Relaxed structures: R-3m Sr3V2O8(01-12) on Pmc21 AlGaN2(100) [wurtzite (11-20)]

2 cells of Sr3V2O8(01-12) on 3 of AlGaN2(100), with [2-1-10] along [010]; the film is strained by +2.5% and −2.6% in the plane and −0.1% along its normal. The learned potential PET-MAD placed the film on the substrate, for up to three pairs of terminations. DFT then relaxed up to 6 Å on each side of the interface, with the rest of the substrate held and the rest of the film rigid, and the same atoms of each slab alone.

The interface (36 Al, 36 Ga, 72 N, 80 O, 30 Sr and 20 V atoms), relaxed in r2SCAN+rVV10:
274
Lattice="0 5.4351 0 -15.2632 0 0 0 0 53.76" pbc="T T F"
N -14.648 0.947 6.763
N -9.56 0.947 6.763
N -4.472 0.947 6.763
N -12.105 4.485 6.763
N -7.017 4.485 6.763
N -1.93 4.485 6.763
Ga -12.839 0.736 6.943
Ga -7.752 0.736 6.943
Ga -2.664 0.736 6.943
Ga -10.296 4.695 6.942
Ga -5.208 4.695 6.942
Ga -0.12 4.695 6.942
Al -15.259 1.836 8.271
N -12.06 1.845 8.295
Al -10.171 1.836 8.271
N -6.972 1.845 8.295
Al -5.084 1.836 8.271
N -1.884 1.845 8.295
N -14.607 3.588 8.296
Al -12.718 3.597 8.269
N -9.519 3.588 8.296
Al -7.631 3.597 8.269
N -4.431 3.588 8.296
Al -2.543 3.597 8.269
Ga -12.723 0.906 9.896
Ga -7.635 0.906 9.896
Ga -2.547 0.906 9.896
N -14.685 0.953 9.873
N -9.597 0.953 9.873
N -4.509 0.953 9.873
N -12.142 4.481 9.872
Ga -10.18 4.528 9.896
N -7.054 4.481 9.872
Ga -5.092 4.528 9.896
N -1.966 4.481 9.872
Ga -0.004 4.528 9.896
N -12.069 1.85 11.446
Al -10.177 1.818 11.447
N -6.981 1.85 11.446
Al -5.09 1.818 11.447
N -1.894 1.85 11.446
Al -0.002 1.818 11.447
N -14.614 3.585 11.446
Al -12.722 3.617 11.447
N -9.526 3.585 11.446
Al -7.634 3.617 11.447
N -4.438 3.585 11.446
Al -2.546 3.617 11.447
N -14.683 0.944 13.015
Ga -12.722 0.915 13.015
N -9.595 0.944 13.015
Ga -7.634 0.915 13.015
N -4.507 0.944 13.015
Ga -2.546 0.915 13.015
N -12.139 4.491 13.015
Ga -10.178 4.52 13.015
N -7.051 4.491 13.015
Ga -5.09 4.52 13.015
N -1.963 4.491 13.015
Ga -0.002 4.52 13.015
Al -10.176 1.816 14.586
Al -5.088 1.816 14.586
Al 0 1.816 14.586
N -12.064 1.854 14.586
N -6.976 1.854 14.586
N -1.889 1.854 14.586
N -14.608 3.581 14.586
Al -12.72 3.619 14.586
N -9.52 3.581 14.586
Al -7.632 3.619 14.586
N -4.433 3.581 14.586
Al -2.544 3.619 14.586
N -14.683 0.944 16.156
Ga -12.722 0.915 16.156
N -9.595 0.944 16.156
Ga -7.634 0.915 16.156
N -4.507 0.944 16.156
Ga -2.546 0.915 16.156
N -12.139 4.491 16.156
Ga -10.178 4.52 16.156
N -7.051 4.491 16.156
Ga -5.09 4.52 16.156
N -1.963 4.491 16.156
Ga -0.002 4.52 16.156
Al -10.176 1.816 17.727
Al -5.088 1.816 17.727
Al 0 1.816 17.727
N -12.064 1.854 17.727
N -6.976 1.854 17.727
N -1.889 1.854 17.727
N -14.608 3.581 17.727
Al -12.72 3.619 17.727
N -9.52 3.581 17.727
Al -7.632 3.619 17.727
N -4.433 3.581 17.727
Al -2.544 3.619 17.727
N -14.681 0.948 19.311
Ga -12.726 0.906 19.285
N -9.595 0.937 19.296
Ga -7.64 0.912 19.306
N -4.499 0.943 19.282
Ga -2.535 0.92 19.302
N -12.131 4.492 19.282
Ga -10.167 4.515 19.302
N -7.05 4.487 19.311
Ga -5.094 4.529 19.285
N -1.963 4.498 19.296
Ga -0.009 4.524 19.306
Al -5.095 1.839 20.81
Al -12.727 3.596 20.81
N -12.073 1.825 20.859
Al -10.168 1.803 20.88
N -6.985 1.827 20.892
Al -0.009 1.835 20.884
N -1.894 1.86 20.858
N -14.617 3.608 20.892
N -9.526 3.575 20.858
Al -7.641 3.6 20.885
N -4.441 3.611 20.86
Al -2.536 3.632 20.881
Ga -12.713 0.833 22.415
N -9.602 0.915 22.449
N -4.504 1.002 22.406
N -12.135 4.434 22.406
N -1.97 4.52 22.45
Ga -5.081 4.602 22.415
Ga -7.657 0.864 22.503
Ga -2.53 0.944 22.482
N -14.674 0.987 22.496
N -7.042 4.448 22.497
Ga -10.162 4.491 22.482
Ga -0.026 4.572 22.503
Al -5.205 2.16 23.652
Al -12.837 3.277 23.654
N -12.059 1.706 24.008
Al -10.212 1.852 24
N -1.94 1.877 23.983
Al -0.127 1.961 23.97
Al -7.76 3.475 23.971
N -9.573 3.557 23.983
Al -2.58 3.582 24.001
N -4.427 3.73 24.009
N -6.927 1.761 24.05
N -14.559 3.676 24.05
O -9.443 1.227 25.529
O -1.812 4.203 25.532
Sr -13.175 0.203 25.738
Sr -5.546 5.238 25.733
O -15.014 1.764 25.764
O -7.387 3.671 25.766
V -8.139 2.113 26.341
V -0.504 3.32 26.342
O -4.386 1.709 27.036
O -12.023 3.729 27.027
O -7.269 0.882 27.105
O -14.901 4.554 27.105
Sr -2.255 0.433 27.3
Sr -9.886 4.998 27.299
O -12.03 0.981 27.717
O -1.299 2.656 27.665
O -8.939 2.769 27.664
O -4.407 4.463 27.712
V -12.134 2.597 28.298
V -4.503 2.849 28.299
O -13.649 2.7 29.129
O -6.018 2.746 29.132
Sr -6.245 0.05 29.301
Sr -13.874 5.387 29.303
O -3.318 2.558 29.478
O -10.955 2.921 29.475
O -8.947 5.414 29.657
O -1.317 5.43 29.657
Sr -8.501 2.703 30.084
Sr -0.869 2.736 30.085
O -11.755 0.08 30.481
O -4.123 5.422 30.477
V -10.14 0.007 30.952
V -2.508 0.007 30.952
O -14.419 1.349 31.572
O -6.788 1.349 31.572
O -14.453 4.054 31.596
O -6.821 4.054 31.596
Sr -12.191 2.708 31.765
Sr -4.559 2.708 31.765
O -9.92 1.382 31.943
O -2.289 1.382 31.943
O -9.977 4.089 31.974
O -2.346 4.089 31.974
V -14.248 5.429 32.59
V -6.616 5.429 32.59
O -12.709 0.042 33.321
O -5.078 0.042 33.321
Sr -8.421 2.727 33.555
Sr -0.79 2.727 33.555
O -7.848 5.407 33.782
O -0.217 5.407 33.782
O -11.053 2.733 34.105
O -3.422 2.733 34.105
Sr -10.479 5.43 34.339
Sr -2.848 5.43 34.339
O -13.827 2.695 34.584
O -6.196 2.695 34.584
V -12.282 2.724 35.302
V -4.651 2.724 35.302
O -8.964 1.337 35.945
O -1.332 1.337 35.945
O -8.931 4.066 35.922
O -1.299 4.066 35.922
Sr -14.334 5.426 36.114
Sr -6.702 5.426 36.114
O -12.12 1.372 36.324
O -4.488 1.372 36.324
O -12.063 4.1 36.292
O -4.431 4.1 36.292
V -8.759 2.711 36.94
V -1.127 2.711 36.94
O -14.852 2.76 37.67
O -7.22 2.76 37.67
Sr -10.564 0.009 37.904
Sr -2.932 0.009 37.904
O -9.991 2.69 38.132
O -2.359 2.69 38.132
O -13.196 0.016 38.454
O -5.564 0.016 38.454
Sr -12.622 2.712 38.689
Sr -4.99 2.712 38.689
O -8.338 5.412 38.933
O -0.707 5.412 38.933
V -14.425 0.007 39.651
V -6.793 0.007 39.651
O -11.073 1.349 40.271
O -3.442 1.349 40.271
O -11.106 4.054 40.295
O -3.475 4.054 40.295
Sr -8.845 2.708 40.464
Sr -1.213 2.708 40.464
O -14.206 1.382 40.642
O -6.574 1.382 40.642
O -14.263 4.089 40.673
O -6.631 4.089 40.673
V -10.902 5.429 41.289
V -3.27 5.429 41.289
O -9.355 5.403 41.978
O -1.723 5.403 41.978
Sr -12.695 2.713 42.263
Sr -5.063 2.713 42.263
O -12.147 0.066 42.476
O -4.515 0.066 42.476
O -7.708 2.547 42.824
O -0.077 2.547 42.824
Sr -14.78 5.394 42.996
Sr -7.148 5.394 42.996
O -10.46 2.784 43.306
O -2.829 2.784 43.306
V -8.921 2.669 44.042
V -1.289 2.669 44.042
O -13.312 3.939 44.485
O -5.681 3.939 44.485
Sr -10.958 5.225 44.695
Sr -3.326 5.225 44.695
O -8.628 4.125 44.871
O -0.996 4.125 44.871
O -8.792 1.277 45.016
O -1.16 1.277 45.016
O -13.018 1.199 45.216
O -5.386 1.199 45.216
V -12.941 2.853 45.792
V -5.309 2.853 45.792
O -11.424 3.36 46.286
O -3.793 3.36 46.286
Sr -14.807 5.42 46.384
Sr -7.175 5.42 46.384
O -14.111 3.101 46.992
O -6.48 3.101 46.992

The strained slab of R-3m Sr3V2O8(01-12) alone (80 O, 30 Sr and 20 V atoms), relaxed in r2SCAN+rVV10:
130
Lattice="0 5.4351 0 -15.2632 0 0 0 0 35.84" pbc="T T F"
O -14.617 2.314 7.053
O -6.989 2.316 7.051
Sr -13.893 0.021 7.643
Sr -6.266 0.023 7.647
O -9.671 2.105 7.777
O -2.037 2.106 7.776
V -8.144 2.586 8.262
V -0.51 2.587 8.262
O -8.045 4.244 8.831
O -0.412 4.248 8.824
O -12.289 4.163 9.021
O -4.659 4.166 9.024
O -12.452 1.31 9.174
O -4.819 1.312 9.172
Sr -10.123 0.204 9.361
Sr -2.49 0.206 9.36
O -7.775 1.503 9.57
O -0.145 1.509 9.574
V -12.164 2.77 9.999
V -4.533 2.771 10
O -10.626 2.664 10.745
O -2.995 2.665 10.747
Sr -13.928 0.043 11.042
Sr -6.296 0.042 11.043
O -13.378 2.89 11.215
O -5.748 2.889 11.215
O -8.933 5.359 11.568
O -1.302 5.358 11.568
Sr -8.385 2.724 11.781
Sr -0.755 2.724 11.783
O -11.722 0.052 12.065
O -4.091 0.052 12.066
V -10.177 0.009 12.757
V -2.546 0.009 12.757
O -14.457 1.351 13.377
O -6.825 1.351 13.377
O -14.49 4.056 13.4
O -6.859 4.056 13.4
Sr -12.229 2.71 13.57
Sr -4.597 2.71 13.57
O -9.958 1.384 13.748
O -2.326 1.384 13.748
O -10.015 4.091 13.779
O -2.383 4.091 13.779
V -14.285 5.431 14.395
V -6.654 5.431 14.395
O -12.747 0.044 15.126
O -5.115 0.044 15.126
Sr -8.459 2.729 15.36
Sr -0.827 2.729 15.36
O -7.886 5.409 15.587
O -0.254 5.409 15.587
O -11.091 2.735 15.91
O -3.459 2.735 15.91
Sr -10.517 5.432 16.144
Sr -2.885 5.432 16.144
O -13.865 2.697 16.388
O -6.233 2.697 16.388
V -12.32 2.726 17.107
V -4.688 2.726 17.107
O -8.968 4.068 17.726
O -1.337 4.068 17.726
O -9.001 1.338 17.75
O -1.37 1.338 17.75
Sr -14.371 5.428 17.919
Sr -6.74 5.428 17.919
O -12.158 1.374 18.129
O -4.526 1.374 18.129
O -12.101 4.102 18.097
O -4.469 4.102 18.097
V -8.796 2.713 18.745
V -1.165 2.713 18.745
O -14.89 2.762 19.475
O -7.258 2.762 19.475
Sr -10.602 0.011 19.709
Sr -2.97 0.011 19.709
O -10.029 2.692 19.937
O -2.397 2.692 19.937
O -13.234 0.018 20.259
O -5.602 0.018 20.259
Sr -12.66 2.714 20.494
Sr -5.028 2.714 20.494
O -8.376 5.414 20.738
O -0.745 5.414 20.738
V -14.463 0.009 21.456
V -6.831 0.009 21.456
O -11.111 1.351 22.076
O -3.479 1.351 22.076
O -11.144 4.056 22.099
O -3.512 4.056 22.099
Sr -8.882 2.71 22.269
Sr -1.251 2.71 22.269
O -14.244 1.384 22.446
O -6.612 1.384 22.446
O -14.3 4.091 22.478
O -6.669 4.091 22.478
V -10.939 5.431 23.094
V -3.308 5.431 23.094
O -9.392 5.405 23.783
O -1.761 5.405 23.783
Sr -12.733 2.715 24.068
Sr -5.101 2.715 24.068
O -12.185 0.068 24.281
O -4.553 0.068 24.281
O -7.746 2.549 24.629
O -0.114 2.549 24.629
Sr -14.818 5.396 24.801
Sr -7.186 5.396 24.801
O -10.498 2.786 25.11
O -2.866 2.786 25.11
V -8.958 2.671 25.847
V -1.327 2.671 25.847
O -13.35 3.941 26.29
O -5.718 3.941 26.29
Sr -10.995 5.226 26.5
Sr -3.364 5.226 26.5
O -8.665 4.127 26.676
O -1.034 4.127 26.676
O -8.829 1.279 26.821
O -1.198 1.279 26.821
O -13.056 1.201 27.021
O -5.424 1.201 27.021
V -12.978 2.855 27.597
V -5.347 2.855 27.597
O -11.462 3.362 28.091
O -3.83 3.362 28.091
Sr -14.844 5.422 28.189
Sr -7.213 5.422 28.189
O -14.149 3.103 28.797
O -6.518 3.103 28.797

The interface (36 Al, 36 Ga, 72 N, 80 O, 30 Sr and 20 V atoms), relaxed in r2SCAN+rVV10:
274
Lattice="0 5.4351 0 -15.2632 0 0 0 0 53.76" pbc="T T F"
N -12.029 1.844 6.648
N -6.941 1.844 6.648
N -1.853 1.844 6.648
N -14.574 3.591 6.649
N -9.486 3.591 6.649
N -4.398 3.591 6.649
Al -10.269 1.993 6.86
Al -5.181 1.993 6.86
Al -0.094 1.993 6.86
Al -12.814 3.441 6.863
Al -7.726 3.441 6.863
Al -2.639 3.441 6.863
N -14.666 0.937 8.216
Ga -12.71 0.9 8.165
N -9.578 0.937 8.216
Ga -7.622 0.9 8.165
N -4.49 0.937 8.216
Ga -2.534 0.9 8.165
Ga -15.253 4.534 8.166
N -12.123 4.497 8.218
Ga -10.166 4.534 8.166
N -7.035 4.497 8.218
Ga -5.078 4.534 8.166
N -1.947 4.497 8.218
Al -15.261 1.819 9.807
N -12.069 1.841 9.782
Al -10.173 1.819 9.807
N -6.981 1.841 9.782
Al -5.085 1.819 9.807
N -1.893 1.841 9.782
N -14.613 3.593 9.782
Al -12.718 3.615 9.808
N -9.526 3.593 9.782
Al -7.63 3.615 9.808
N -4.438 3.593 9.782
Al -2.542 3.615 9.808
N -14.675 0.94 11.36
Ga -12.716 0.913 11.357
N -9.587 0.94 11.36
Ga -7.629 0.913 11.357
N -4.5 0.94 11.36
Ga -2.541 0.913 11.357
Ga -15.26 4.521 11.357
N -12.131 4.494 11.36
Ga -10.172 4.521 11.357
N -7.043 4.494 11.36
Ga -5.084 4.521 11.357
N -1.956 4.494 11.36
Al -10.176 1.816 12.925
Al -5.088 1.816 12.925
Al 0 1.816 12.925
N -12.064 1.854 12.925
N -6.976 1.854 12.925
N -1.889 1.854 12.925
N -14.608 3.581 12.925
Al -12.72 3.619 12.925
N -9.52 3.581 12.925
Al -7.632 3.619 12.925
N -4.433 3.581 12.925
Al -2.544 3.619 12.925
N -14.683 0.944 14.496
Ga -12.722 0.915 14.496
N -9.595 0.944 14.496
Ga -7.634 0.915 14.496
N -4.507 0.944 14.496
Ga -2.546 0.915 14.496
N -12.139 4.491 14.496
Ga -10.178 4.52 14.496
N -7.051 4.491 14.496
Ga -5.09 4.52 14.496
N -1.963 4.491 14.496
Ga -0.002 4.52 14.496
Al -10.176 1.816 16.067
Al -5.088 1.816 16.067
Al 0 1.816 16.067
N -12.064 1.854 16.067
N -6.976 1.854 16.067
N -1.889 1.854 16.067
N -14.608 3.581 16.067
Al -12.72 3.619 16.067
N -9.52 3.581 16.067
Al -7.632 3.619 16.067
N -4.433 3.581 16.067
Al -2.544 3.619 16.067
N -14.683 0.944 17.637
Ga -12.722 0.915 17.637
N -9.595 0.944 17.637
Ga -7.634 0.915 17.637
N -4.507 0.944 17.637
Ga -2.546 0.915 17.637
N -12.139 4.491 17.637
Ga -10.178 4.52 17.637
N -7.051 4.491 17.637
Ga -5.09 4.52 17.637
N -1.963 4.491 17.637
Ga -0.002 4.52 17.637
Al -15.255 1.831 19.205
Al -10.181 1.819 19.208
N -6.983 1.833 19.211
Al -5.092 1.812 19.207
N -12.07 1.854 19.217
N -1.885 1.851 19.206
N -14.614 3.602 19.211
Al -12.724 3.623 19.206
N -9.516 3.584 19.205
Al -7.623 3.603 19.204
N -4.439 3.581 19.217
Al -2.549 3.616 19.208
Ga -2.553 0.899 20.745
Ga -10.184 4.535 20.744
Ga -12.712 0.922 20.805
Ga -7.638 0.872 20.77
N -4.503 0.938 20.759
N -14.674 0.984 20.778
N -9.6 0.958 20.782
N -12.135 4.497 20.76
N -7.042 4.451 20.778
Ga -5.081 4.512 20.805
N -1.969 4.476 20.782
Ga -0.006 4.563 20.77
Al -15.24 1.899 22.348
Al -7.609 3.536 22.348
N -6.974 1.767 22.355
Al -5.091 1.801 22.364
N -1.876 1.817 22.366
N -12.057 1.874 22.4
Al -10.168 1.867 22.376
Al -12.722 3.633 22.364
N -9.508 3.617 22.365
N -4.425 3.56 22.4
Al -2.536 3.567 22.376
N -14.606 3.667 22.355
Ga -2.715 0.616 23.623
Ga -10.346 4.818 23.622
Ga -7.635 0.648 23.807
N -4.492 0.883 23.825
N -12.124 4.55 23.825
Ga -0.004 4.787 23.807
Ga -12.801 0.89 23.926
N -9.504 1.009 23.902
N -14.689 1.137 23.918
N -7.058 4.297 23.918
N -1.872 4.425 23.903
Ga -5.169 4.543 23.925
O -7.1 1.015 25.651
Sr -1.026 2.537 25.684
Sr -8.66 2.898 25.683
O -14.729 4.418 25.651
O -12.509 0.996 25.897
O -4.878 4.43 25.893
V -13.879 0.182 26.608
V -6.249 5.246 26.602
O -2.408 1.174 27.303
O -14.719 1.494 27.316
O -7.089 3.936 27.316
O -10.041 4.261 27.312
O -9.6 1.615 27.599
Sr -11.915 2.695 27.65
Sr -4.283 2.733 27.647
O -1.967 3.821 27.604
O -5.737 0.739 27.901
O -13.372 4.687 27.908
V -9.851 0.124 28.4
V -2.22 5.317 28.398
Sr -0.453 2.676 29.341
Sr -8.087 2.76 29.339
O -11.217 0.297 29.397
O -3.589 5.159 29.392
O -0.872 0.084 29.455
O -8.499 5.367 29.453
O -13.094 2.667 29.872
O -5.461 2.734 29.87
Sr -13.556 0 30.225
Sr -5.928 5.432 30.222
O -2.652 2.626 30.443
O -10.288 2.86 30.439
V -11.848 2.723 31.081
V -4.216 2.723 31.081
O -15.166 1.335 31.724
O -7.535 1.335 31.724
O -15.2 4.065 31.7
O -7.568 4.065 31.7
Sr -9.796 5.424 31.893
Sr -2.165 5.424 31.893
O -12.01 1.37 32.103
O -4.378 1.37 32.103
O -12.067 4.098 32.071
O -4.435 4.098 32.071
V -7.74 2.71 32.719
V -0.108 2.71 32.719
O -9.278 2.758 33.449
O -1.646 2.758 33.449
Sr -13.566 0.008 33.683
Sr -5.934 0.008 33.683
O -14.139 2.688 33.911
O -6.507 2.688 33.911
O -10.934 0.014 34.233
O -3.302 0.014 34.233
Sr -11.508 2.711 34.468
Sr -3.877 2.711 34.468
O -8.16 5.411 34.712
O -0.528 5.411 34.712
V -9.705 0.005 35.43
V -2.073 0.005 35.43
O -13.057 1.347 36.05
O -5.425 1.347 36.05
O -13.024 4.052 36.073
O -5.392 4.052 36.073
Sr -7.654 2.707 36.243
Sr -0.022 2.707 36.243
O -9.924 1.381 36.42
O -2.292 1.381 36.42
O -9.867 4.088 36.452
O -2.236 4.088 36.452
V -13.228 5.427 37.068
V -5.597 5.427 37.068
O -14.767 0.041 37.799
O -7.135 0.041 37.799
Sr -11.423 2.725 38.032
Sr -3.792 2.725 38.032
O -11.996 5.406 38.26
O -4.365 5.406 38.26
O -8.791 2.731 38.583
O -1.16 2.731 38.583
Sr -9.365 5.428 38.817
Sr -1.734 5.428 38.817
O -13.649 2.693 39.061
O -6.017 2.693 39.061
V -15.194 2.723 39.779
V -7.562 2.723 39.779
O -10.881 1.335 40.423
O -3.249 1.335 40.423
O -10.914 4.065 40.399
O -3.282 4.065 40.399
Sr -13.143 5.424 40.592
Sr -5.511 5.424 40.592
O -7.724 1.37 40.802
O -0.093 1.37 40.802
O -7.781 4.098 40.77
O -0.15 4.098 40.77
V -11.086 2.71 41.417
V -3.454 2.71 41.417
O -12.633 2.683 42.106
O -5.001 2.683 42.106
Sr -9.292 5.429 42.391
Sr -1.661 5.429 42.391
O -9.84 2.782 42.605
O -2.209 2.782 42.605
O -14.279 5.263 42.953
O -6.647 5.263 42.953
Sr -14.839 2.675 43.124
Sr -7.207 2.675 43.124
O -11.527 0.065 43.434
O -3.895 0.065 43.434
V -13.067 5.385 44.171
V -5.435 5.385 44.171
O -8.675 1.22 44.613
O -1.043 1.22 44.613
Sr -11.029 2.505 44.824
Sr -3.398 2.505 44.824
O -13.36 1.406 44.999
O -5.728 1.406 44.999
O -13.196 3.993 45.145
O -5.564 3.993 45.145
O -8.969 3.915 45.344
O -1.337 3.915 45.344
V -9.047 0.134 45.92
V -1.415 0.134 45.92
O -10.563 0.641 46.414
O -2.931 0.641 46.414
Sr -14.812 2.701 46.512
Sr -7.181 2.701 46.512
O -7.876 0.382 47.121
O -0.244 0.382 47.121
